Relaxed point defects in CoLi5N3 (Imm2)

Each is one defect in a periodic cell, named by the atoms that it adds and removes. Nearby atoms may have rearranged, and its site needn't be the most stable one. Unless it was free, the lattice is the bulk crystal's, which may come from another functional.

One N vacancy (Co12Li60N35, net moment 1 μB), relaxed in r2SCAN:
107
Lattice="3.3287 10.0909 0 8.3224 5.0452 -7.1324 -8.3224 -5.0452 -7.1324" pbc="T T T"
Li 1.675 3.383 -13.168
Li 1.663 6.712 -13.168
Li 0.004 1.758 -13.127
Li 3.327 8.34 -13.135
N 1.673 1.565 -12.019
N 1.661 8.526 -12.02
N 1.667 5.045 -11.672
Li -3.327 -1.609 -10.781
Li 0.003 1.664 -10.78
Li -1.674 3.247 -10.77
Li 1.673 3.249 -10.779
Li 1.658 6.844 -10.78
Li 5 6.842 -10.771
Li 3.331 8.428 -10.782
Li 6.661 11.722 -10.782
Li -1.593 0.002 -10.592
Co 0.001 5.045 -10.635
Co 3.33 5.046 -10.616
Li 4.935 10.09 -10.593
N 0.006 3.485 -9.616
N 3.323 3.482 -9.608
N 0.007 6.6 -9.616
N 3.324 6.609 -9.609
N -3.268 0.017 -9.333
N 3.342 10.092 -9.327
N 6.63 10.073 -9.309
Li -3.31 -1.767 -8.399
Li -3.278 1.793 -8.375
Li 0.016 1.787 -8.396
Li 4.95 3.346 -8.399
Li -1.622 3.354 -8.393
Li 1.666 3.384 -8.393
Li 1.661 6.711 -8.391
Li 4.949 6.731 -8.393
Li -1.621 6.751 -8.397
Li 3.315 8.304 -8.397
Li 6.61 8.293 -8.364
Li 6.641 11.864 -8.387
Co -1.66 0.005 -8.255
Li -3.181 5.046 -8.278
Li 0.029 5.045 -8.262
Li 6.511 5.044 -8.278
Co 8.311 10.061 -8.267
Co -4.979 0.035 -8.189
Li 3.296 5.045 -8.244
Co 4.988 10.086 -8.248
N -4.969 -1.549 -7.231
N 1.665 1.546 -7.22
N -4.993 1.634 -7.237
N -1.638 1.565 -7.221
N 1.668 8.54 -7.223
N 4.97 8.53 -7.218
N 8.318 8.485 -7.233
N 8.294 11.618 -7.221
N -1.575 5.045 -6.918
N 1.664 5.043 -6.925
N 4.901 5.042 -6.912
Li -3.303 -1.603 -6.026
Li 0.032 1.61 -6.037
Li -3.333 1.687 -6.038
Li -1.58 3.168 -6.023
Li 1.669 3.22 -6.006
Li 4.91 3.16 -6.027
Li -1.58 6.927 -6.036
Li 1.661 6.868 -6.009
Li 4.907 6.92 -6.018
Li 6.661 8.411 -6.024
Li 3.292 8.483 -6.036
Li 6.631 11.685 -6.008
Li -4.992 0.024 -5.865
Li -1.673 0.031 -5.891
Co 0.043 5.044 -5.864
Li 4.997 10.06 -5.884
Li 8.326 10.065 -5.898
Co 3.286 5.043 -5.841
Co -2.978 5.046 -5.724
Co 6.311 5.045 -5.724
N -3.319 3.483 -4.88
N 6.654 6.611 -4.885
N 0.013 3.476 -4.845
N 3.311 3.479 -4.831
N 0.013 6.611 -4.845
N 3.311 6.61 -4.833
N -3.321 0.006 -4.535
N 3.329 10.09 -4.544
N 6.647 10.085 -4.535
Li 0 1.805 -3.692
Li 3.329 8.281 -3.691
Li -3.326 -1.806 -3.642
Li -1.662 3.42 -3.637
Li 1.657 3.423 -3.626
Li 4.994 6.648 -3.637
Li 1.657 6.667 -3.627
Li 6.654 11.9 -3.633
Co -1.659 -0.001 -3.5
Li -0.004 5.046 -3.508
Co 4.985 10.092 -3.498
Li 3.319 5.042 -3.44
N 4.997 8.546 -2.452
N -1.667 1.549 -2.449
N 1.666 1.543 -2.446
N 1.658 8.548 -2.449
N 1.615 5.045 -2.187
Li 0.005 1.872 -1.438
Li 3.324 8.221 -1.442
Li 1.711 3.278 -1.236
Li 1.61 6.816 -1.237
